Relaxed point defects in GaTi3O12Tl9 (Pm)

Each is one defect in a periodic cell, named by the atoms that it adds and removes. Nearby atoms may have rearranged, and its site needn't be the most stable one. Unless it was free, the lattice is the bulk crystal's, which may come from another functional.

Tl in place of one O atom (Ga3O35Ti9Tl28, charge -1, atomic moments summing to 0.9 μB), relaxed in r2SCAN:
75
Lattice="0.0512 0 -9.9313 0 -11.3454 0 -12.8778 0 -0.001" pbc="T T T"
Ga -11.773 -0.019 -9.899
Ga -11.779 -7.539 -9.777
Tl -9.291 -5.701 -9.807
Ga -11.778 -3.807 -9.791
O -12.285 -5.666 -9.627
Tl -9.377 -9.395 -9.466
Tl -9.411 -1.933 -9.485
O -2.446 -9.606 -8.994
O -2.588 -5.644 -8.951
O -2.48 -1.803 -9.042
Tl -4.938 -9.506 -8.565
Tl -4.977 -1.857 -8.57
Tl -5.003 -5.696 -8.517
O -10.684 -7.524 -8.224
O -10.719 -3.772 -8.191
Tl -1.888 -7.654 -7.407
Tl -1.934 -3.711 -7.402
Tl -8.077 -7.465 -7.308
Tl -8.104 -3.879 -7.304
Tl -1.873 -0.05 -7.291
Tl -11.412 -10.954 -7.199
Tl -8.099 -0.017 -7.228
O -4.342 -7.618 -6.999
O -4.358 -3.753 -7.02
O -4.357 -0.008 -6.979
Tl -11.749 -5.601 -6.907
Tl -11.362 -2.454 -6.131
O -8.705 -9.335 -5.756
O -8.767 -2.015 -5.754
Tl -11.157 -8.411 -5.696
O -8.765 -5.681 -5.715
O -5.651 -5.682 -5.424
O -5.604 -9.458 -5.297
Ti -5.06 -7.562 -5.326
Ti -5.072 -3.8 -5.34
O -5.636 -1.912 -5.333
Ti -5.092 -0.015 -5.319
Ti -7.471 -9.436 -4.487
Ti -7.486 -5.682 -4.478
Ti -7.501 -1.927 -4.508
O -6.989 -0.013 -4.489
O -6.888 -7.555 -4.385
O -6.905 -3.806 -4.397
O -3.791 -7.518 -4.072
O -3.799 -3.834 -4.095
O -3.828 -0.026 -4.051
Tl -1.29 -7.536 -3.595
Tl -1.272 -3.849 -3.582
Tl -1.236 -0.006 -3.503
Tl -10.782 -5.698 -3.01
O -8.275 -9.444 -2.854
O -8.297 -1.925 -2.873
O -8.252 -5.688 -2.823
Tl -10.818 -1.991 -2.774
Tl -10.84 -9.5 -2.692
Tl -4.386 -9.468 -2.447
Tl -4.362 -5.674 -2.398
Tl -4.389 -1.915 -2.447
O -2.057 -9.334 -2.088
O -2.06 -2 -2.124
O -2.02 -5.729 -2.026
Tl -7.305 -7.632 -1.525
Tl -7.341 -3.749 -1.537
Tl -7.538 -0.018 -1.505
O -10.513 -7.44 -1.198
O -10.458 -3.865 -1.156
O -10.387 -0.072 -1.204
O -0.817 -0.012 -0.631
Ti -1.307 -9.473 -0.424
Ti -1.318 -1.9 -0.448
Ti -1.373 -5.681 -0.306
O -0.895 -3.8 -0.315
O -0.909 -7.567 -0.176
O -12.216 -9.431 -0.122
O -12.253 -1.926 -0.011

Tl in place of one O atom (Ga3O35Ti9Tl28, charge -3), relaxed in r2SCAN:
75
Lattice="0.0512 0 -9.9313 0 -11.3454 0 -12.8778 0 -0.001" pbc="T T T"
Ga -11.823 -7.532 -9.907
Tl -9.293 -5.784 -9.883
Ga -11.782 -3.82 -9.839
O -12.332 -5.67 -9.71
Tl -9.382 -9.418 -9.293
Tl -9.464 -1.89 -9.285
O -2.455 -9.638 -9.043
O -2.437 -1.725 -9.026
O -2.639 -5.652 -8.919
Tl -4.977 -9.535 -8.621
Tl -4.972 -1.824 -8.617
Tl -5.045 -5.694 -8.54
O -10.758 -7.518 -8.34
O -10.815 -3.809 -8.2
Tl -1.931 -7.697 -7.449
Tl -1.935 -3.662 -7.415
Tl -11.264 -11.253 -7.343
Tl -8.161 -3.928 -7.255
Tl -1.806 -0.007 -7.261
Tl -8.134 -7.446 -7.171
O -4.392 -7.639 -7.063
O -4.388 -3.741 -7.086
Tl -8.09 -0.017 -7.125
O -4.381 0 -7.035
Tl -11.822 -5.685 -6.936
Tl -11.399 -2.563 -6.026
Tl -11.295 -8.679 -5.94
O -8.695 -9.324 -5.613
O -8.74 -5.638 -5.553
O -8.7 -2.1 -5.648
O -5.632 -5.678 -5.462
Ti -5.049 -7.557 -5.359
Ti -5.044 -3.805 -5.377
O -5.608 -1.923 -5.357
Ti -5.083 -0.023 -5.366
O -5.569 -9.46 -5.291
Ti -7.41 -9.438 -4.405
O -6.822 -7.548 -4.363
Ti -7.42 -5.674 -4.359
Ti -7.43 -1.95 -4.429
O -6.932 -0.022 -4.427
O -6.791 -3.815 -4.296
O -3.723 -3.837 -4.189
O -3.748 -7.493 -4.144
O -3.779 -0.057 -4.129
Tl -1.258 -7.475 -3.622
Tl -1.234 -3.846 -3.604
Tl -1.198 -0.013 -3.498
Tl -10.726 -5.628 -3.112
O -8.213 -1.934 -2.786
Tl -10.741 -9.442 -2.745
O -8.148 -9.42 -2.749
O -8.144 -5.704 -2.698
Tl -10.756 -1.967 -2.71
Tl -4.39 -9.486 -2.521
Tl -4.396 -1.922 -2.511
Tl -4.376 -5.653 -2.42
O -2.06 -9.283 -2.157
O -2.07 -2.051 -2.126
O -2.02 -5.679 -2.01
O -10.619 -7.345 -1.359
Tl -7.318 -3.697 -1.356
Tl -7.595 -0.029 -1.352
Tl -7.163 -7.705 -1.312
O -10.323 -11.339 -1.186
O -10.476 -3.956 -1.207
O -0.845 -0.002 -0.728
Ti -1.33 -9.464 -0.49
Ti -1.31 -1.886 -0.467
O -12.249 -9.39 -0.364
Ti -1.415 -5.665 -0.278
O -12.22 -1.94 -0.267
O -0.955 -3.78 -0.164
O -0.991 -7.562 -0.135
Ga -11.842 -11.316 -0.017

Tl in place of one O atom (Ga3O35Ti9Tl28, charge +2, atomic moments summing to 0.4 μB), loosely relaxed in r2SCAN:
75
Lattice="0.0512 0 -9.9313 0 -11.3454 0 -12.8778 0 -0.001" pbc="T T T"
Tl -9.133 -9.518 -9.919
Tl -9.287 -5.691 -9.909
Tl -9.249 -1.917 -9.859
Ga -11.713 -3.726 -9.749
Ga -11.693 -7.682 -9.626
O -12.066 -5.695 -9.583
O -12.224 -9.696 -9.516
O -12.24 -1.761 -9.509
O -2.541 -1.839 -9.04
O -2.464 -9.577 -8.888
O -2.356 -5.719 -8.801
Tl -4.955 -9.495 -8.482
Tl -4.908 -5.734 -8.489
Tl -4.976 -1.911 -8.521
O -10.547 -3.69 -8.242
O -10.742 -7.738 -8.008
Tl -8.268 -7.6 -7.39
Tl -8.039 -3.841 -7.426
Tl -7.927 -0.044 -7.356
Tl -1.898 -3.725 -7.272
Tl -11.103 -10.108 -7.204
Tl -1.881 -7.649 -7.236
Tl -1.887 -0.08 -7.225
O -4.304 -3.805 -6.971
O -4.269 -7.625 -6.923
Tl -11.48 -5.464 -6.935
O -4.295 -0.04 -6.929
Tl -11.366 -2.016 -6.652
O -8.841 -5.684 -5.876
O -8.749 -1.952 -5.906
O -8.778 -9.492 -5.824
O -5.704 -5.716 -5.442
O -5.646 -9.486 -5.331
Tl -11.896 -7.979 -5.324
Ti -5.102 -7.583 -5.299
Ti -5.077 -3.846 -5.322
O -5.625 -1.942 -5.329
Ti -5.067 -0.038 -5.283
Ti -7.522 -9.49 -4.573
Ti -7.578 -5.707 -4.622
Ti -7.517 -1.946 -4.612
O -7.003 -7.589 -4.482
O -6.975 -3.835 -4.489
O -6.978 -0.049 -4.497
O -3.913 -7.534 -3.961
O -3.828 -3.9 -4.046
O -3.835 -0.027 -3.989
Tl -1.284 -3.9 -3.554
Tl -1.501 -7.546 -3.379
Tl -1.323 -0.018 -3.444
Tl -10.768 -2.016 -3.071
O -8.369 -5.705 -2.961
O -8.324 -1.947 -2.965
Tl -10.704 -9.58 -2.917
O -8.286 -9.506 -2.896
Tl -10.847 -5.73 -2.898
Tl -4.46 -9.488 -2.356
Tl -4.358 -1.982 -2.407
Tl -4.344 -5.65 -2.275
O -2.044 -2.135 -2.055
O -2.175 -9.278 -1.911
O -1.978 -5.727 -1.853
Tl -7.234 -7.559 -1.739
Tl -7.272 -3.827 -1.744
Tl -7.181 -0.098 -1.735
O -10.47 -0.077 -1.294
O -10.521 -3.679 -1.214
O -10.489 -7.752 -1.085
O -0.913 -0.034 -0.787
Ti -1.35 -1.943 -0.369
Ti -1.345 -9.483 -0.291
Ga -11.973 -0.062 -0.27
O -0.722 -7.646 -0.163
Ti -1.196 -5.72 -0.193
O -0.752 -3.788 -0.21
